Relaxed structures from a DFT study of TiCl4 adsorbed on bare tetragonal W2N(001), of the β-Mo2N type

They can include metastable forms and reference structures, such as a clean host or a free molecule. Learned potentials proposed many of the starting structures, and made any amorphous part.

A slab (Cl4N32TiW64), relaxed in rev-vdW-DF2 with the first 48 atoms held:
101
Lattice="12.1522 0 0 0 12.1522 0 0 0 27.1107" pbc="T T F"
W 3.038 0 5.021
W 9.114 0 5.021
W 0 3.038 5.021
W 6.076 3.038 5.021
W 3.038 6.076 5.021
W 9.114 6.076 5.021
W 0 9.114 5.021
W 6.076 9.114 5.021
N 4.557 1.519 5.164
N 10.633 1.519 5.164
N 1.519 4.557 5.164
N 7.595 4.557 5.164
N 4.557 7.595 5.164
N 10.633 7.595 5.164
N 1.519 10.633 5.164
N 7.595 10.633 5.164
W 0 0 5.308
W 6.076 0 5.308
W 3.038 3.038 5.308
W 9.114 3.038 5.308
W 0 6.076 5.308
W 6.076 6.076 5.308
W 3.038 9.114 5.308
W 9.114 9.114 5.308
W 1.519 1.519 6.989
W 7.595 1.519 6.989
W 4.557 4.557 6.989
W 10.633 4.557 6.989
W 1.519 7.595 6.989
W 7.595 7.595 6.989
W 4.557 10.633 6.989
W 10.633 10.633 6.989
N 3.038 0 7.132
N 9.114 0 7.132
N 0 3.038 7.132
N 6.076 3.038 7.132
N 3.038 6.076 7.132
N 9.114 6.076 7.132
N 0 9.114 7.132
N 6.076 9.114 7.132
W 4.557 1.519 7.276
W 10.633 1.519 7.276
W 1.519 4.557 7.276
W 7.595 4.557 7.276
W 4.557 7.595 7.276
W 10.633 7.595 7.276
W 1.519 10.633 7.276
W 7.595 10.633 7.276
N 1.519 1.52 9.088
N 7.582 1.514 9.114
N 4.552 4.543 9.112
N 10.632 4.561 9.123
N 1.523 7.609 9.111
N 7.596 7.591 9.123
N 4.556 10.631 9.088
N 10.646 10.638 9.114
W 0.023 0.017 9.164
W 3.023 3.017 9.157
W 9.105 3.04 9.184
W 0 6.087 9.186
W 6.076 6.065 9.186
W 3.052 9.135 9.154
W 9.123 9.112 9.184
W 6.053 12.134 9.166
W 3.038 0 9.38
W 9.114 0 9.371
W 12.142 3.046 9.39
W 6.097 3.058 9.381
W 3.038 6.076 9.371
W 9.114 6.076 9.393
W 6.087 9.106 9.389
W 12.131 9.095 9.38
W 10.609 1.509 11.024
W 1.533 4.576 11.023
W 7.594 4.554 11.037
W 4.543 7.578 11.023
W 10.633 7.597 11.037
W 7.62 10.643 11.024
W 4.552 1.523 11.104
W 7.667 1.553 11.126
W 10.649 4.541 11.135
W 4.597 4.636 11.126
W 1.478 7.516 11.126
W 7.579 7.611 11.136
W 1.525 10.63 11.103
W 10.562 10.598 11.127
W 1.552 1.471 11.192
W 4.528 10.685 11.191
N 12.07 0.003 11.297
N 3.033 3.115 11.287
N 3.044 9.038 11.283
N 6.16 12.15 11.3
N 9.125 3.071 11.434
N 6.11 6.09 11.437
N 12.118 6.062 11.437
N 9.103 9.08 11.434
Ti 3.038 0 13.106
Cl 1.368 1.665 13.645
Cl 4.698 1.671 13.565
Cl 1.379 10.482 13.564
Cl 4.708 10.487 13.645

A slab (Cl4N32TiW64), relaxed in vdW-DF2 with the first 48 atoms held:
101
Lattice="12.4571 0 0 0 12.4571 0 0 0 27.7911" pbc="T T F"
W 3.115 0 5.146
W 9.343 0 5.146
W 0 3.115 5.146
W 6.228 3.115 5.146
W 3.115 6.228 5.146
W 9.343 6.228 5.146
W 0 9.343 5.146
W 6.228 9.343 5.146
N 4.671 1.557 5.294
N 10.9 1.557 5.294
N 1.557 4.671 5.294
N 7.786 4.671 5.294
N 4.671 7.786 5.294
N 10.9 7.786 5.294
N 1.557 10.9 5.294
N 7.786 10.9 5.294
W 0 0 5.441
W 6.228 0 5.441
W 3.115 3.115 5.441
W 9.343 3.115 5.441
W 0 6.228 5.441
W 6.228 6.228 5.441
W 3.115 9.343 5.441
W 9.343 9.343 5.441
W 1.557 1.557 7.164
W 7.786 1.557 7.164
W 4.671 4.671 7.164
W 10.9 4.671 7.164
W 1.557 7.786 7.164
W 7.786 7.786 7.164
W 4.671 10.9 7.164
W 10.9 10.9 7.164
N 3.115 0 7.311
N 9.343 0 7.311
N 0 3.115 7.311
N 6.228 3.115 7.311
N 3.115 6.228 7.311
N 9.343 6.228 7.311
N 0 9.343 7.311
N 6.228 9.343 7.311
W 4.671 1.557 7.458
W 10.9 1.557 7.458
W 1.557 4.671 7.458
W 7.786 4.671 7.458
W 4.671 7.786 7.458
W 10.9 7.786 7.458
W 1.557 10.9 7.458
W 7.786 10.9 7.458
W 3.132 3.12 9.246
W 3.097 9.337 9.246
W 0.01 0.017 9.429
N 1.582 1.586 9.379
N 7.771 1.555 9.357
W 9.35 3.137 9.375
N 4.665 4.65 9.357
N 10.904 4.683 9.359
W 6.234 6.215 9.407
W 12.452 6.242 9.406
N 1.564 7.807 9.357
N 7.782 7.775 9.359
W 9.336 9.321 9.375
N 4.647 10.871 9.379
N 10.915 10.903 9.357
W 6.219 12.44 9.429
W 9.343 0 9.637
W 3.114 0 9.672
W 12.419 3.085 9.676
W 6.28 3.174 9.671
W 3.115 6.229 9.65
W 9.343 6.229 9.686
W 12.406 9.284 9.671
W 6.266 9.371 9.676
W 10.803 1.6 11.312
W 1.632 4.617 11.279
W 7.811 4.636 11.338
W 4.597 7.84 11.279
W 10.875 7.821 11.338
W 7.883 10.857 11.312
W 7.817 1.562 11.418
W 4.565 1.664 11.38
N 3.117 3.188 11.422
W 10.944 4.657 11.433
W 4.821 4.897 11.434
W 1.408 7.559 11.433
W 7.742 7.8 11.433
N 3.112 9.269 11.422
W 1.664 10.792 11.38
W 10.869 10.895 11.418
W 1.41 1.306 11.497
W 4.818 11.151 11.497
N 6.417 0.042 11.672
N 9.326 3.155 11.712
N 9.36 9.301 11.712
N 12.268 12.415 11.672
N 12.374 6.139 11.781
N 6.312 6.318 11.782
Ti 3.114 -0.001 13.443
Cl 4.702 1.816 13.922
Cl 1.526 10.64 13.922
Cl 1.332 1.638 14.001
Cl 4.896 10.816 14
